Relaxed point defects in Sn2CPO6 (P21/c)

Each is one defect in a periodic cell, named by the atoms that it adds and removes. Nearby atoms may have rearranged, and its site needn't be the most stable one. Unless it was free, the lattice is the bulk crystal's, which may come from another functional.

P in place of one Sn atom (C16O96P17Sn31, charge +1), loosely relaxed in r2SCAN:
160
Lattice="9.5046 -5.8989 -0.1027 9.5046 5.8989 -0.1027 2.6075 0 22.0721" pbc="T T T"
O 16.746 -1.208 0.239
C 11.529 -2.452 0.349
O 11.894 -1.25 0.268
O 7.166 -1.155 0.282
C 6.836 -2.362 0.402
O 2.398 -1.234 0.371
C 6.831 3.506 0.403
C 11.537 3.462 0.359
O 10.642 -2.918 1.11
O 10.649 3.016 1.134
Sn 10.523 -5.26 1.186
O 5.96 -2.806 1.192
O 5.937 3.061 1.175
Sn 5.777 0.734 1.277
Sn 10.484 0.7 1.413
Sn 15.32 0.818 1.383
O 7.529 1.002 2.362
O 12.313 0.975 2.378
O 17.166 1.148 2.4
O 2.684 0.965 2.535
O 14.359 1.927 3.391
O 9.554 1.844 3.516
O 4.608 2.072 3.636
P 8.026 1.583 3.694
P 12.866 1.575 3.676
O 9.6 -3.896 3.817
P 3.187 1.569 3.834
P 8.012 -4.204 3.883
Sn 15.077 -1.911 3.875
Sn 10.296 3.863 3.939
Sn 5.494 -1.933 4.022
O 7.405 2.951 4.014
O 11.851 -2.993 4.057
O 12.191 2.899 4.056
O 7.396 -2.859 4.204
P 10.318 -2.451 4.187
O 12.765 0.539 4.794
O 7.759 0.56 4.8
O 17.317 0.629 4.843
O 3.028 0.596 4.98
O 10.13 -2.543 5.827
O 14.872 -2.328 5.94
O 10.063 3.503 6.01
O 5.249 -2.438 6.059
O 10.576 -0.142 6.572
Sn 12.42 0.923 6.839
O 5.749 -0.081 6.857
O 15.248 0.019 6.851
Sn 7.641 0.863 6.879
P 9.904 -1.437 6.973
O 0.996 -0.031 6.957
Sn 17.147 0.924 6.96
P 14.649 -1.372 7.11
O 8.401 -1.19 7.141
Sn 2.895 0.888 7.112
P 5.11 -1.433 7.202
P 9.868 4.498 7.154
O 13.126 -1.114 7.334
O 17.858 -1.112 7.288
O 3.604 -1.122 7.469
O 10.45 -2.099 8.226
O 15.169 -2.02 8.398
O 5.655 -2.055 8.491
O 10.396 3.874 8.452
Sn 12.219 -2.214 9.383
Sn 7.477 3.628 9.507
Sn 12.203 3.618 9.473
Sn 7.424 -2.313 9.562
O 11.911 0.047 9.592
O 7.287 0.012 9.707
O 16.814 0.034 9.651
O 2.514 0.021 9.787
C 11.065 0.496 10.417
C 15.919 0.485 10.418
C 11.135 -5.423 10.465
O 10.759 -4.228 10.533
C 6.414 0.473 10.493
O 10.732 1.7 10.538
O 15.553 1.686 10.492
O 6.052 1.673 10.581
O 10.736 -1.711 11.243
O 15.586 -1.713 11.275
O 10.834 4.179 11.349
O 6.089 -1.725 11.371
C 5.726 -0.521 11.447
C 10.39 -0.51 11.364
C 15.214 -0.515 11.353
C 10.461 5.377 11.424
O 14.317 -0.077 12.125
O 19.083 -0.08 12.107
O 4.848 -0.08 12.234
O 9.537 -0.067 12.183
Sn 14.125 -3.699 12.398
Sn 9.363 -3.706 12.457
Sn 9.349 2.213 12.493
Sn 14.084 2.187 12.451
O 11.193 -3.907 13.442
O 11.19 1.954 13.442
O 15.933 1.964 13.403
O 6.442 1.979 13.503
O 18.005 1.087 14.438
O 8.501 1.089 14.544
O 13.252 1.084 14.486
O 3.751 1.09 14.57
P 11.746 -4.516 14.736
P 11.735 1.365 14.749
P 16.493 1.369 14.701
P 6.988 1.375 14.804
Sn 13.989 -0.957 14.933
Sn 18.741 -0.942 14.884
Sn 4.478 -0.944 15.013
Sn 9.232 -0.945 14.964
O 15.874 0.009 15.046
O 20.625 0.026 14.978
O 6.363 0.015 15.137
O 11.124 0.004 15.099
O 16.313 2.387 15.831
O 11.577 -3.502 15.871
O 6.807 2.391 15.935
O 11.555 2.389 15.872
O 8.973 -0.572 17.032
O 13.765 -0.553 17.002
O 18.503 -0.534 16.956
O 4.24 -0.555 17.084
O 9.433 -2.945 17.822
O 14.191 -2.931 17.8
O 14.179 2.964 17.768
Sn 11.33 -3.89 17.933
Sn 11.313 2.024 17.941
Sn 16.055 1.983 17.887
O 9.431 2.989 17.853
Sn 6.589 2.027 18.008
P 13.577 -1.566 18.132
P 18.315 -1.547 18.087
P 13.567 4.328 18.11
P 8.816 -1.585 18.164
O 16.802 -1.834 18.344
O 12.057 -1.843 18.384
O 12.053 4.053 18.381
O 7.303 -1.874 18.452
O 14.112 -0.967 19.44
O 18.861 -0.945 19.391
O 4.625 -0.977 19.512
O 9.371 -0.981 19.46
Sn 6.486 -0.771 20.436
Sn 11.229 -0.698 20.387
Sn 15.926 -0.712 20.447
Sn 11.204 5.189 20.437
O 15.741 -3 20.709
O 10.983 2.924 20.722
O 15.731 2.886 20.708
O 11.041 -2.942 20.762
C 14.854 -3.44 21.482
C 10.09 2.505 21.503
C 14.84 2.457 21.493
C 10.164 -3.374 21.56
O 9.688 1.312 21.556
O 14.464 1.262 21.579
O 19.325 1.323 21.572
O 4.998 1.248 21.66

P in place of one Sn atom (C16O96P17Sn31, charge -1), loosely relaxed in r2SCAN:
160
Lattice="9.5046 -5.8989 -0.1027 9.5046 5.8989 -0.1027 2.6075 0 22.0721" pbc="T T T"
O 16.674 -1.241 0.204
O 7.186 -1.251 0.31
O 11.864 -1.153 0.342
C 11.537 3.411 0.336
C 11.701 -2.466 0.364
C 6.817 -2.448 0.396
O 2.414 -1.293 0.354
C 6.814 3.455 0.397
O 10.668 2.948 1.117
P 10.962 -4.721 1.172
O 10.75 -3.076 1.206
O 5.922 -2.888 1.17
Sn 10.547 0.522 1.247
O 5.966 3.003 1.215
Sn 15.237 0.715 1.337
Sn 5.75 0.726 1.364
O 17.063 0.961 2.309
O 7.508 0.915 2.443
O 12.288 0.913 2.352
O 2.691 1.031 2.389
O 14.309 1.833 3.427
O 4.74 1.895 3.486
O 9.559 -4.056 3.639
O 9.543 1.814 3.557
P 8.052 -4.361 3.743
P 8.04 1.525 3.746
P 12.789 1.544 3.652
P 3.24 1.641 3.743
Sn 15.055 -1.997 3.828
Sn 10.248 3.841 3.839
Sn 5.523 -2.047 3.945
Sn 10.157 -2.028 3.894
O 12.105 -2.918 3.955
O 12.16 2.902 3.978
O 7.391 -3.004 4.073
O 7.374 2.871 4.083
O 17.284 0.5 4.747
O 12.6 0.537 4.797
O 3.017 0.577 4.812
O 7.816 0.501 4.873
O 14.769 -2.361 5.909
O 5.301 -2.392 6.037
O 10.049 -2.346 5.995
O 10.051 3.505 5.975
O 15.214 0.001 6.748
O 5.706 0 6.821
O 10.463 0.029 6.809
Sn 17.119 0.935 6.797
Sn 12.366 0.965 6.845
O 0.951 -0.011 6.873
Sn 2.838 0.93 6.92
Sn 7.602 0.952 6.912
P 14.593 -1.367 7.055
P 9.854 -1.342 7.126
P 9.849 4.512 7.096
P 5.092 -1.367 7.15
O 13.081 -1.08 7.325
O 17.837 -1.104 7.254
O 3.571 -1.093 7.377
O 8.336 -1.073 7.385
O 15.143 -1.988 8.348
O 10.396 -1.948 8.429
O 10.387 3.931 8.416
O 5.625 -1.948 8.47
Sn 7.465 -2.204 9.432
Sn 12.23 -2.188 9.395
Sn 7.477 3.69 9.424
Sn 12.21 3.693 9.396
O 16.77 0.066 9.616
O 7.278 0.067 9.734
O 12.034 0.081 9.688
O 2.515 0.077 9.765
C 15.885 0.503 10.403
C 11.137 -5.383 10.452
O 10.764 -4.188 10.541
C 6.393 0.504 10.521
C 11.14 0.517 10.466
O 10.762 1.71 10.548
O 15.511 1.698 10.49
O 6.022 1.7 10.61
O 10.833 -1.688 11.322
O 15.581 -1.698 11.266
C 15.206 -0.505 11.349
O 10.831 4.211 11.315
O 6.076 -1.701 11.372
C 10.456 -0.494 11.406
C 10.457 5.406 11.396
C 5.708 -0.504 11.462
O 14.318 -0.065 12.134
O 19.072 -0.056 12.077
O 4.825 -0.064 12.249
O 9.563 -0.06 12.187
Sn 14.13 -3.683 12.424
Sn 14.118 2.209 12.411
Sn 9.371 -3.681 12.464
Sn 9.355 2.211 12.489
O 11.203 -3.929 13.442
O 15.948 1.969 13.389
O 6.445 1.991 13.526
O 11.194 1.971 13.451
O 18.008 1.091 14.439
O 13.255 1.08 14.486
O 3.754 1.084 14.598
O 8.506 1.097 14.556
P 11.745 -4.528 14.748
P 16.494 1.378 14.698
P 6.989 1.377 14.827
P 11.744 1.37 14.753
Sn 13.989 -0.952 14.939
Sn 18.731 -0.946 14.891
Sn 4.487 -0.951 15.045
Sn 9.224 -0.939 15.001
O 15.877 0.012 15.031
O 20.625 0.01 14.974
O 6.379 -0.002 15.119
O 11.121 0.009 15.087
O 16.308 2.391 15.824
O 11.556 -3.513 15.876
O 11.571 2.385 15.88
O 6.8 2.361 15.971
O 18.513 -0.541 16.946
O 13.743 -0.553 16.996
O 8.999 -0.551 17.063
O 4.265 -0.543 17.105
O 9.451 -2.923 17.845
O 14.187 -2.923 17.791
O 9.471 2.991 17.845
O 14.211 2.986 17.809
Sn 16.093 2.009 17.924
Sn 11.337 -3.883 17.96
Sn 11.346 2.042 17.97
P 13.575 -1.561 18.141
P 18.332 -1.557 18.084
Sn 6.573 2.031 18.097
P 13.578 4.344 18.138
P 8.818 -1.568 18.196
O 16.826 -1.857 18.313
O 12.054 -1.847 18.387
O 12.065 4.059 18.372
O 7.312 -1.859 18.451
O 14.116 -0.953 19.429
O 18.878 -0.939 19.375
O 9.378 -0.97 19.491
O 4.599 -0.94 19.543
Sn 11.231 -0.754 20.451
Sn 11.167 5.207 20.528
Sn 15.906 -0.856 20.564
Sn 6.389 -0.762 20.601
O 15.828 -3.064 20.7
O 10.994 -3.014 20.736
O 10.962 2.905 20.719
O 15.703 2.866 20.661
C 14.818 2.42 21.446
C 10.111 -3.452 21.526
O 14.449 1.223 21.505
O 19.234 1.253 21.496
C 10.093 2.459 21.516
C 14.941 -3.334 21.649
O 9.741 1.254 21.614
O 5.014 1.242 21.983

P in place of one C atom (C15O96P17Sn32, charge +1), loosely relaxed in r2SCAN:
160
Lattice="9.5046 -5.8989 -0.1027 9.5046 5.8989 -0.1027 2.6075 0 22.0721" pbc="T T T"
O 11.759 4.44 0.214
O 7.138 -1.164 0.277
O 16.912 -1.163 0.276
C 11.429 3.234 0.328
C 6.793 -2.366 0.386
C 7.015 3.547 0.441
O 10.152 -3.265 0.953
P 11.654 -2.989 0.992
O 10.542 2.79 1.111
O 5.933 -2.819 1.195
O 12.114 -1.596 1.21
O 6.133 3.097 1.224
Sn 5.855 0.816 1.28
Sn 15.209 0.805 1.311
Sn 10.567 0.491 1.431
Sn 9.762 -5.326 1.666
O 12.161 -4.082 2.108
O 17.121 1.038 2.344
O 7.57 0.915 2.444
O 12.349 1.03 2.387
O 14.389 1.921 3.437
O 4.775 2.2 3.501
O 9.564 -4.092 3.637
P 12.786 -3.904 3.62
O 9.613 1.747 3.578
P 12.88 1.599 3.701
P 8.021 -4.248 3.837
P 8.081 1.53 3.753
Sn 15.245 -1.8 3.861
Sn 10.287 3.767 3.911
O 7.467 -2.846 4.032
Sn 5.523 -1.916 3.961
O 7.504 2.925 4.034
Sn 10.148 -1.889 4.085
O 12.232 2.946 4.072
O 12.144 -2.663 4.201
O 2.953 0.728 4.48
O 12.715 0.569 4.818
O 17.177 0.661 4.823
O 7.805 0.545 4.892
O 14.9 -2.263 5.897
O 5.396 -2.357 6.021
O 9.967 3.434 5.969
O 9.916 -2.425 6.08
O 0.951 -0.068 6.707
O 10.489 -0.05 6.7
O 5.696 0.044 6.8
Sn 2.815 0.896 6.763
O 15.2 0.067 6.875
Sn 12.385 0.92 6.893
Sn 7.57 1.008 6.954
Sn 17.097 0.971 6.96
P 5.099 -1.334 7.124
P 14.619 -1.342 7.086
P 9.813 4.506 7.055
P 9.814 -1.343 7.172
O 3.565 -1.096 7.245
O 17.819 -1.068 7.218
O 13.091 -1.118 7.29
O 8.32 -1 7.437
O 15.133 -2.01 8.368
O 10.374 3.961 8.371
O 5.585 -1.892 8.465
O 10.378 -1.905 8.476
Sn 12.217 -2.221 9.433
Sn 12.188 3.694 9.375
Sn 7.401 -2.151 9.49
Sn 7.426 3.676 9.517
O 16.733 0.079 9.609
O 2.48 0.094 9.675
O 7.217 0.122 9.731
O 12.075 0.061 9.684
C 11.134 -5.373 10.399
C 15.854 0.532 10.398
O 10.765 -4.178 10.517
C 11.175 0.507 10.451
C 6.332 0.561 10.517
O 10.791 1.7 10.519
O 15.479 1.726 10.478
O 5.972 1.76 10.61
O 10.872 -1.691 11.328
O 15.568 -1.666 11.276
O 10.86 4.216 11.27
O 6.007 -1.646 11.358
C 10.486 -0.498 11.394
C 15.188 -0.471 11.357
C 10.484 5.411 11.363
C 5.642 -0.447 11.452
O 19.121 -0.057 12.069
O 14.307 -0.039 12.148
O 9.582 -0.065 12.16
O 4.762 -0.009 12.243
Sn 9.382 -3.686 12.45
Sn 14.1 2.233 12.431
Sn 14.094 -3.633 12.452
Sn 9.374 2.196 12.454
O 11.205 -3.925 13.445
O 11.206 1.942 13.425
O 15.947 1.98 13.388
O 6.438 2.012 13.502
O 18.017 1.08 14.413
O 8.509 1.084 14.495
O 13.256 1.082 14.512
O 3.758 1.104 14.609
P 11.737 1.357 14.74
P 16.506 1.372 14.68
P 11.747 -4.514 14.753
Sn 18.752 -0.948 14.847
P 7 1.37 14.777
Sn 9.222 -0.961 14.945
Sn 13.999 -0.944 14.941
Sn 4.484 -0.936 14.999
O 15.884 0.012 15.026
O 20.631 0.026 15.003
O 6.375 0.004 15.085
O 11.114 0.001 15.095
O 16.342 2.383 15.818
O 11.561 -3.488 15.874
O 6.84 2.351 15.943
O 11.537 2.389 15.854
O 18.485 -0.605 16.934
O 8.908 -0.568 16.994
O 13.82 -0.594 17.032
O 4.321 -0.592 17.089
O 14.186 2.898 17.737
O 14.216 -3 17.766
O 9.467 -2.907 17.814
O 9.447 2.922 17.838
Sn 11.32 -3.888 17.933
Sn 11.344 1.98 17.909
Sn 16.097 1.971 17.878
Sn 6.583 1.898 17.992
P 13.629 -1.634 18.137
P 18.355 -1.611 18.072
P 13.602 4.27 18.087
P 8.793 -1.568 18.151
O 12.068 4.032 18.316
O 7.305 -1.919 18.446
O 12.107 -1.882 18.4
O 16.84 -1.898 18.397
O 18.929 -1 19.362
O 9.37 -0.904 19.409
O 4.609 -1.074 19.522
O 14.207 -1.086 19.453
Sn 16.099 -0.891 20.311
Sn 11.334 5.199 20.307
Sn 11.222 -0.736 20.36
O 10.88 -2.947 20.645
Sn 6.336 -0.888 20.668
O 15.631 2.67 20.698
O 11.122 2.95 20.717
O 15.824 -3.093 20.821
O 5.02 1.032 21.381
C 14.968 -3.725 21.52
C 10.08 -3.376 21.515
C 14.775 2.218 21.504
C 10.256 2.542 21.533
O 14.478 1 21.649
O 9.852 1.349 21.615
O 19.294 1.311 21.585

P in place of one C atom (C15O96P17Sn32, charge -1), loosely relaxed in r2SCAN:
160
Lattice="9.5046 -5.8989 -0.1027 9.5046 5.8989 -0.1027 2.6075 0 22.0721" pbc="T T T"
P 10.769 -2.283 -0.106
O 7.199 -1.291 0.332
O 16.672 -1.246 0.26
O 11.814 -1.147 0.267
C 6.783 -2.472 0.403
O 2.566 -1.203 0.413
C 6.788 3.458 0.442
C 11.679 3.504 0.359
O 10.798 3.044 1.134
O 10.327 -3.049 1.19
O 5.916 -2.903 1.221
Sn 10.585 0.695 1.225
O 5.907 3.018 1.232
Sn 15.221 0.708 1.343
Sn 5.711 0.731 1.45
Sn 10.396 -5.182 1.476
O 12.311 0.947 2.375
O 17.035 0.93 2.365
O 7.526 0.965 2.449
O 2.759 0.974 2.505
O 14.335 1.842 3.478
O 9.573 -4.139 3.599
O 4.816 1.855 3.563
O 9.571 1.852 3.551
P 12.818 1.552 3.689
P 8.045 -4.379 3.787
P 3.303 1.563 3.805
P 8.061 1.564 3.754
Sn 10.279 -2.068 3.865
Sn 15.042 -2.017 3.866
Sn 10.29 3.85 3.917
Sn 5.56 -2.033 3.967
O 12.185 2.907 4.027
O 7.44 -3.005 4.105
O 12.176 -2.988 4.075
O 7.417 2.92 4.09
O 12.613 0.531 4.815
O 17.304 0.506 4.808
O 3.13 0.534 4.932
O 7.848 0.543 4.882
O 10.042 -2.377 5.974
O 14.821 -2.38 5.958
O 10.071 3.502 6.017
O 5.314 -2.378 6.055
O 10.48 -0.006 6.789
O 15.233 -0.004 6.781
O 0.979 -0.01 6.904
O 5.734 0.003 6.858
Sn 7.63 0.947 6.935
Sn 12.374 0.939 6.873
Sn 17.13 0.93 6.865
Sn 2.874 0.945 6.982
P 9.863 -1.375 7.106
P 14.618 -1.375 7.09
P 9.873 4.522 7.136
P 5.119 -1.365 7.182
O 13.101 -1.097 7.335
O 17.86 -1.102 7.288
O 3.604 -1.087 7.436
O 8.349 -1.09 7.376
O 10.41 -1.983 8.408
O 15.157 -1.98 8.395
O 10.416 3.936 8.448
O 5.663 -1.963 8.489
Sn 7.506 -2.217 9.442
Sn 12.232 -2.212 9.399
Sn 12.248 3.695 9.42
Sn 7.49 3.666 9.465
O 16.809 0.049 9.639
O 7.312 0.058 9.742
O 12.029 0.068 9.671
O 2.544 0.073 9.796
C 15.91 0.49 10.409
C 11.151 -5.389 10.467
O 10.766 -4.197 10.541
C 6.415 0.491 10.518
C 11.144 0.512 10.456
O 10.777 1.708 10.542
O 15.533 1.685 10.483
O 6.032 1.684 10.595
O 10.828 -1.69 11.315
O 15.597 -1.709 11.276
C 15.217 -0.515 11.346
O 10.851 4.207 11.333
O 6.116 -1.712 11.379
C 10.459 -0.494 11.399
C 10.47 5.401 11.411
C 5.735 -0.519 11.46
O 14.314 -0.075 12.112
O 19.081 -0.063 12.087
O 4.84 -0.085 12.239
O 9.572 -0.052 12.181
Sn 14.126 -3.708 12.411
Sn 14.137 2.202 12.404
Sn 9.376 -3.686 12.479
Sn 9.379 2.223 12.477
O 11.218 -3.932 13.441
O 15.969 1.937 13.369
O 11.218 1.982 13.436
O 6.452 1.968 13.49
O 8.518 1.097 14.522
O 13.278 1.079 14.468
O 18.022 1.088 14.455
O 3.775 1.084 14.588
P 11.768 -4.522 14.75
P 11.765 1.367 14.733
P 16.5 1.358 14.692
P 7.006 1.378 14.796
Sn 13.993 -0.964 14.913
Sn 18.758 -0.943 14.899
Sn 9.245 -0.937 14.966
O 11.145 -0.002 15.042
O 15.89 -0.011 15.022
O 20.649 0.017 14.985
Sn 4.503 -0.95 15.073
O 6.392 0.014 15.137
O 16.286 2.38 15.804
O 11.592 -3.502 15.872
O 6.825 2.395 15.919
O 11.585 2.367 15.871
O 13.712 -0.564 16.961
O 9.03 -0.494 17.002
O 18.549 -0.528 16.953
O 4.262 -0.548 17.131
O 9.455 -2.874 17.752
O 14.242 -2.895 17.818
O 9.482 2.989 17.833
O 14.21 2.977 17.82
Sn 16.126 2.061 17.915
Sn 11.303 -3.87 17.964
Sn 6.626 2.045 18.018
Sn 11.354 2.016 17.964
P 18.345 -1.557 18.076
P 8.816 -1.52 18.13
P 13.597 -1.543 18.133
P 13.587 4.335 18.164
O 16.837 -1.85 18.283
O 7.3 -1.81 18.317
O 12.095 -1.864 18.428
O 12.074 4.048 18.414
O 18.875 -0.958 19.383
O 9.347 -0.94 19.431
O 14.152 -0.859 19.383
O 4.617 -0.96 19.57
Sn 11.242 -0.78 20.465
Sn 11.171 5.162 20.504
O 10.739 -3.043 20.583
O 15.634 -3.032 20.647
Sn 15.869 -0.761 20.612
Sn 6.412 -0.566 20.581
O 15.836 2.971 20.679
O 10.931 2.891 20.757
C 14.616 -3.481 21.272
C 14.948 2.527 21.448
C 9.967 -3.479 21.473
O 4.874 1.187 21.525
O 19.141 1.211 21.517
O 14.549 1.33 21.494
O 9.666 1.266 21.641
C 10.052 2.454 21.555

P in place of one O atom (C16O95P17Sn32, charge +1), loosely relaxed in r2SCAN:
160
Lattice="9.5046 -5.8989 -0.1027 9.5046 5.8989 -0.1027 2.6075 0 22.0721" pbc="T T T"
O 7.001 -1.266 0.222
O 16.701 -1.263 0.211
C 11.623 3.555 0.329
C 6.701 -2.478 0.361
O 2.441 -1.131 0.36
C 6.823 3.44 0.399
C 11.455 -2.201 0.522
O 12.113 -1.131 0.577
O 10.729 3.078 1.085
O 5.897 -2.946 1.213
O 5.944 2.997 1.188
Sn 15.229 0.66 1.339
Sn 10.6 0.802 1.291
Sn 10.48 -5.375 1.387
P 9.959 -2.594 1.378
Sn 5.719 0.716 1.383
O 7.552 0.903 2.378
O 17.067 0.857 2.367
O 12.339 1.043 2.391
O 2.781 0.955 2.461
O 9.616 1.809 3.416
O 4.825 1.849 3.55
O 14.39 1.866 3.487
P 8.102 1.508 3.676
P 12.872 1.594 3.72
P 8.006 -4.505 3.83
O 9.579 -4.418 3.825
P 3.337 1.502 3.781
Sn 10.225 -2.459 3.881
Sn 15.115 -2.023 3.859
Sn 10.321 3.827 3.93
O 7.594 -3.022 4.033
Sn 5.644 -2.027 3.977
O 7.471 2.862 4.03
O 12.164 -3.049 4.06
O 12.24 2.945 4.084
O 7.937 0.493 4.813
O 12.665 0.544 4.814
O 17.067 0.457 4.838
O 3.151 0.468 4.886
O 14.88 -2.368 5.936
O 10.029 -2.29 5.856
O 5.393 -2.442 6.034
O 10.012 3.432 5.971
O 0.998 -0.101 6.845
O 5.743 -0.043 6.795
O 10.534 0.027 6.759
O 15.212 -0.02 6.896
Sn 12.464 0.921 6.893
Sn 17.113 0.876 6.942
Sn 7.609 0.96 6.87
Sn 2.898 0.839 6.974
P 5.15 -1.415 7.149
P 14.623 -1.421 7.11
P 9.868 -1.308 7.054
P 9.859 4.452 7.106
O 13.095 -1.166 7.308
O 17.859 -1.141 7.276
O 8.368 -1.041 7.305
O 3.626 -1.165 7.365
O 10.417 -2.031 8.279
O 15.135 -2.077 8.398
O 10.419 3.839 8.393
O 5.678 -1.987 8.47
Sn 12.206 -2.249 9.366
Sn 12.217 3.636 9.429
Sn 7.464 -2.21 9.514
Sn 7.45 3.623 9.517
O 11.998 0.031 9.637
O 16.764 0.034 9.607
O 2.487 0.03 9.733
O 7.265 0.083 9.711
C 11.119 -5.419 10.426
C 11.131 0.485 10.434
C 15.898 0.501 10.4
O 10.746 -4.223 10.508
C 6.386 0.522 10.502
O 10.788 1.689 10.534
O 15.553 1.704 10.489
O 6.016 1.719 10.597
O 10.772 -1.718 11.266
O 15.568 -1.694 11.271
O 10.822 4.18 11.303
O 6.081 -1.682 11.36
C 5.707 -0.484 11.448
C 10.434 -0.513 11.376
C 15.207 -0.493 11.351
C 10.455 5.379 11.39
O 19.091 -0.077 12.089
O 14.327 -0.047 12.138
O 9.573 -0.06 12.18
O 4.827 -0.049 12.24
Sn 9.358 -3.697 12.436
Sn 14.098 -3.666 12.414
Sn 9.362 2.22 12.44
Sn 14.112 2.219 12.427
O 11.176 -3.897 13.441
O 11.183 2.013 13.438
O 15.94 1.994 13.41
O 6.418 2.019 13.507
O 17.999 1.098 14.447
O 8.482 1.108 14.517
O 13.243 1.121 14.476
O 3.732 1.125 14.589
P 11.723 -4.486 14.748
P 11.727 1.398 14.733
P 16.492 1.397 14.71
P 6.975 1.4 14.792
Sn 9.219 -0.922 14.933
Sn 13.969 -0.91 14.941
Sn 18.736 -0.927 14.869
Sn 4.453 -0.91 15.011
O 20.61 0.054 14.999
O 6.342 0.046 15.134
O 11.111 0.031 15.054
O 15.855 0.05 15.072
O 16.328 2.428 15.833
O 11.547 -3.459 15.87
O 6.811 2.411 15.935
O 11.541 2.4 15.875
O 18.478 -0.576 16.955
O 8.976 -0.503 16.999
O 13.707 -0.499 17.009
O 4.21 -0.539 17.089
O 9.41 -2.867 17.838
O 14.18 -2.866 17.788
O 14.178 2.982 17.759
Sn 11.3 -3.844 17.94
Sn 11.319 1.991 17.934
Sn 16.075 2.055 17.887
O 9.42 2.944 17.853
Sn 6.522 2.025 17.977
P 18.325 -1.588 18.086
P 8.803 -1.495 18.146
P 13.551 -1.511 18.145
P 13.545 4.335 18.108
O 16.807 -1.866 18.386
O 7.282 -1.768 18.424
O 12.046 -1.821 18.421
O 12.039 4.038 18.39
O 18.878 -0.986 19.385
O 9.337 -0.86 19.435
O 14.12 -0.902 19.436
O 4.603 -0.976 19.514
Sn 16.001 -0.751 20.358
Sn 6.477 -0.624 20.359
Sn 11.144 -0.753 20.484
Sn 11.207 5.139 20.456
O 10.813 -3.016 20.639
O 10.996 2.87 20.739
O 15.868 3.031 20.713
O 15.525 -2.908 20.824
C 9.989 -3.475 21.48
O 19.196 1.213 21.515
C 10.103 2.438 21.519
C 14.978 2.574 21.48
O 14.106 -4.426 21.603
C 14.582 -3.258 21.592
O 9.715 1.245 21.589
O 14.639 1.367 21.569
